Li3AcAsP (C2/m)

Li3AcAsP was modelled from Li3AcP2 (P-3m1; itself a constructed crystal) by replacing 50% of the P by As in an ordered pattern.

How was it computed?
Structure relaxed by HSE06 in our DFT code. Relaxed separately: r2SCAN (our DFT code) and the machine-learned potential PET-OMat-S.

Computing times, on virtual CPUs of a shared Intel Xeon server
Method | k-points | One run
HSE06 (our DFT code) | 4×4×4 | 2.1 min on 4 CPUs
r2SCAN (our DFT code) | 6×6×6 | 2.6 min on 2 CPUs
r2SCAN+D3(BJ)-ATM (our DFT code) | 6×6×6 | 1.9 min on 2 CPUs
HISS (our DFT code) | 4×4×4 | 2.4 min on 4 CPUs
PET-OMat-S | n/a | under 1 s on 1 CPU
One run is the wall time to compute the 12-atom cell from scratch, at fixed geometry with those k-points, plus any analysis of its bands, orbitals and charges, which differs between methods. Semilocal runs correct the energies, forces and stresses of HSE06 (our DFT code) and HISS (our DFT code) for a coarse k-mesh, and a single run's time leaves them out.

Spin-orbit coupling is left out of the properties listed below, though the crystal holds Ac. The formation energy's elemental references include orthorhombic P. The HSE06 k-mesh is coarse, which can put its gap about 0.05 eV off.

Where are the atoms?
The crystal is monoclinic (C2/m). Its primitive cell in POSCAR format:
Li3AcAsP
1.0
-4.3551 0 0
0 7.5482 -0.0032
2.1776 -3.7711 -7.1462
Li As P Ac
6 2 2 2
Direct
0 0 0
0.5 0.5 0
0.9353 0.2725 0.8706
0.432 0.7612 0.8639
0.0647 0.7275 0.1294
0.568 0.2388 0.1361
0.615 0.9481 0.2301
0.385 0.0519 0.7699
0.1168 0.4507 0.2335
0.8832 0.5493 0.7665
0.7491 0.7449 0.4982
0.2509 0.2551 0.5018

What does the calculation predict?
Method | Band gap (eV) | Formation energy (eV/atom) | Volume per atom (Å³) | Bulk modulus (GPa)
HSE06 | 1.16 | −1.115 | 19.58 | 54
r2SCAN | 1.00 | −1.139 | 19.82 | 53
PET-OMat-S | n/a | −0.985 | 19.79 | 51

In HSE06 the gap is nearly direct in this ordered cell. PBEsol in our DFT code disagrees on the band gap, giving 0.55 eV. All-electron PBEsol in the program FLEUR disagrees on the band gap, giving 0.58 eV.

What is known of its stability?
At 0 K, PBEsol in our DFT code finds no imaginary vibration at the zone centre.